Relaxed structures from a DFT study of the etch step SOCl2(g) → Cl (on 1 Ti) + SOCl (on 1 O and 1 Ti) (SOCl2 breaking its S-Cl bond) on bare rutile TiO2(110)

They can include metastable forms and reference structures, such as a clean host or a free molecule. Learned potentials proposed many of the starting structures, and made any amorphous part.

A slab (Cl2H12O79STi36), relaxed in r2SCAN+rVV10 with the first 54 atoms held:
130
Lattice="10.9719 0 0 3.3121 10.4601 0 0 0 27.5" pbc="T T F"
H 0.693 0.504 6
H 3.074 2.247 6
H 5.455 3.991 6
H 7.835 5.734 6
H 10.216 7.477 6
H 12.597 9.221 6
H 6.201 1.511 6.433
O 2.484 1.582 6.391
O 4.865 3.325 6.391
H 8.581 3.255 6.433
H 10.962 4.998 6.433
O 7.245 5.068 6.391
H 2.371 6.741 6.433
O 9.626 6.812 6.391
H 4.751 8.485 6.433
O 12.007 8.555 6.391
H 7.132 10.228 6.433
O 3.415 10.299 6.391
O 6.676 0.872 7.001
O 9.057 2.615 7.001
O 11.438 4.358 7.001
O 2.846 6.102 7.001
O 5.227 7.845 7.001
O 7.608 9.588 7.001
Ti 0 0 8.27
Ti 5.486 0 8.27
O 9.032 0.152 8.27
O 4.321 1.591 8.27
Ti 2.381 1.743 8.27
Ti 7.867 1.743 8.27
O 11.413 1.895 8.27
O 6.701 3.335 8.27
Ti 4.761 3.487 8.27
Ti 10.247 3.487 8.27
O 2.821 3.639 8.27
O 9.082 5.078 8.27
Ti 1.656 5.23 8.27
Ti 7.142 5.23 8.27
O 5.202 5.382 8.27
O 11.463 6.821 8.27
Ti 4.037 6.973 8.27
Ti 9.523 6.973 8.27
O 7.583 7.125 8.27
O 2.871 8.565 8.27
Ti 6.417 8.717 8.27
Ti 11.903 8.717 8.27
O 9.963 8.869 8.27
O 5.252 10.308 8.27
O 6.676 0.872 9.538
O 9.057 2.615 9.538
O 11.438 4.358 9.538
O 2.846 6.102 9.538
O 5.227 7.845 9.538
O 7.608 9.588 9.538
O 2.397 1.728 10.303
O 4.782 3.476 10.304
O 7.161 5.218 10.302
O 9.552 6.967 10.305
O 11.93 8.707 10.317
O 3.324 10.44 10.314
Ti 1.219 0.82 11.465
Ti 3.607 2.572 11.456
O 2.431 4.177 11.547
Ti 5.996 4.318 11.466
O 4.815 5.922 11.548
Ti 8.383 6.069 11.45
O 7.197 7.667 11.546
Ti 10.771 7.817 11.485
Ti 13.132 9.542 11.51
O 8.643 0.696 11.557
O 4.74 1.03 11.553
O 11.022 2.437 11.552
O 7.12 2.775 11.553
O 9.502 4.516 11.554
O 11.884 6.258 11.567
O 3.293 8 11.575
O 9.574 9.411 11.555
O 5.671 9.744 11.56
Ti 6.709 0.838 11.674
Ti 9.093 2.581 11.671
Ti 11.469 4.326 11.684
Ti 2.882 6.063 11.684
Ti 5.263 7.808 11.682
Ti 7.64 9.556 11.679
O 2.404 1.738 12.835
O 4.776 3.48 12.842
O 7.158 5.223 12.841
O 9.531 6.955 12.835
O 0.024 0 12.854
O 11.913 8.708 12.867
O 6.688 0.871 13.52
O 9.066 2.61 13.523
O 11.455 4.34 13.53
O 2.874 6.064 13.528
O 5.264 7.819 13.527
O 7.623 9.578 13.525
Ti 2.403 1.732 14.625
Ti 4.775 3.477 14.634
Ti 7.161 5.224 14.632
Ti 9.536 6.963 14.625
Ti 11.926 8.681 14.707
Ti 3.34 10.451 14.669
O 9.09 0.119 14.939
O 11.474 1.858 14.933
O 11.438 6.831 14.934
O 2.87 8.581 14.884
O 9.981 8.807 14.906
O 5.264 10.345 14.945
O 4.32 1.624 14.961
Ti 7.876 1.759 14.973
O 6.688 3.362 14.968
Ti 10.268 3.478 15.01
O 2.874 3.588 14.971
O 9.062 5.097 14.962
Ti 1.679 5.213 15.012
O 5.251 5.329 14.972
Ti 4.06 6.957 15.004
O 7.625 7.069 14.967
Ti 6.438 8.703 15.007
Ti 8.816 10.443 14.999
O 6.723 0.831 16.068
O 9.08 2.579 16.071
O 11.454 4.344 16.078
O 2.854 6.107 16.073
O 5.235 7.848 16.073
O 7.633 9.576 16.074
O 11.881 8.821 17.005
Cl 3.339 10.302 17.521
S 12.181 10.117 17.609
Cl 12.015 9.789 19.623

A slab (Cl2H12O79STi36), relaxed in r2SCAN+rVV10 with the first 54 atoms held:
130
Lattice="10.9719 0 0 3.3121 10.4601 0 0 0 27.5" pbc="T T F"
H 0.693 0.504 6
H 3.074 2.247 6
H 5.455 3.991 6
H 7.835 5.734 6
H 10.216 7.477 6
H 12.597 9.221 6
H 6.201 1.511 6.433
O 2.484 1.582 6.391
O 4.865 3.325 6.391
H 8.581 3.255 6.433
H 10.962 4.998 6.433
O 7.245 5.068 6.391
H 2.371 6.741 6.433
O 9.626 6.812 6.391
H 4.751 8.485 6.433
O 12.007 8.555 6.391
H 7.132 10.228 6.433
O 3.415 10.299 6.391
O 6.676 0.872 7.001
O 9.057 2.615 7.001
O 11.438 4.358 7.001
O 2.846 6.102 7.001
O 5.227 7.845 7.001
O 7.608 9.588 7.001
Ti 0 0 8.27
Ti 5.486 0 8.27
O 9.032 0.152 8.27
O 4.321 1.591 8.27
Ti 2.381 1.743 8.27
Ti 7.867 1.743 8.27
O 11.413 1.895 8.27
O 6.701 3.335 8.27
Ti 4.761 3.487 8.27
Ti 10.247 3.487 8.27
O 2.821 3.639 8.27
O 9.082 5.078 8.27
Ti 1.656 5.23 8.27
Ti 7.142 5.23 8.27
O 5.202 5.382 8.27
O 11.463 6.821 8.27
Ti 4.037 6.973 8.27
Ti 9.523 6.973 8.27
O 7.583 7.125 8.27
O 2.871 8.565 8.27
Ti 6.417 8.717 8.27
Ti 11.903 8.717 8.27
O 9.963 8.869 8.27
O 5.252 10.308 8.27
O 6.676 0.872 9.538
O 9.057 2.615 9.538
O 11.438 4.358 9.538
O 2.846 6.102 9.538
O 5.227 7.845 9.538
O 7.608 9.588 9.538
O 2.395 1.726 10.316
O 4.775 3.47 10.304
O 7.163 5.22 10.303
O 9.541 6.962 10.303
O 11.93 8.71 10.304
O 3.339 10.452 10.315
Ti 1.232 0.833 11.507
Ti 3.597 2.567 11.476
Ti 5.983 4.318 11.453
O 4.811 5.921 11.547
Ti 8.374 6.061 11.466
O 7.195 7.666 11.549
Ti 10.757 7.816 11.454
O 9.578 9.411 11.547
Ti 13.148 9.559 11.474
O 8.643 0.695 11.554
O 4.739 1.028 11.564
O 11.023 2.439 11.555
O 7.121 2.774 11.554
O 2.431 4.181 11.554
O 9.5 4.518 11.553
O 11.881 6.259 11.554
O 3.293 8.003 11.564
O 5.673 9.744 11.574
Ti 6.706 0.843 11.683
Ti 9.089 2.579 11.673
Ti 11.47 4.328 11.672
Ti 2.875 6.071 11.682
Ti 5.262 7.809 11.684
Ti 7.641 9.553 11.684
O 4.787 3.482 12.833
O 7.156 5.224 12.841
O 9.537 6.968 12.841
O 11.913 8.7 12.833
O 2.399 1.742 12.862
O 3.321 10.452 12.861
O 6.694 0.862 13.527
O 9.073 2.613 13.522
O 11.445 4.35 13.522
O 2.861 6.089 13.527
O 5.252 7.81 13.528
O 7.644 9.562 13.528
Ti 4.781 3.477 14.624
Ti 7.152 5.223 14.634
Ti 9.539 6.97 14.634
Ti 11.919 8.704 14.624
Ti 2.405 1.731 14.687
Ti 3.328 10.443 14.686
O 9.054 0.094 14.912
O 4.331 1.629 14.94
O 2.882 3.608 14.912
O 2.844 8.575 14.94
O 5.249 10.324 14.892
Ti 7.88 1.729 15.006
O 11.458 1.845 14.956
O 6.7 3.368 14.958
Ti 10.247 3.499 14.969
O 9.07 5.107 14.965
Ti 1.677 5.221 15.006
O 5.253 5.333 14.967
O 11.442 6.841 14.959
Ti 4.057 6.959 15.009
O 7.63 7.073 14.973
Ti 6.436 8.704 15.008
O 10.006 8.814 14.967
Ti 8.818 10.445 15.009
O 6.699 0.861 16.076
O 9.098 2.587 16.072
O 11.463 4.319 16.071
O 2.861 6.086 16.075
O 5.232 7.849 16.074
O 7.614 9.593 16.074
Cl 2.509 1.768 17.491
Cl 14.233 10.354 17.494
S 11.366 1.971 17.887
O 11.223 2.169 19.295
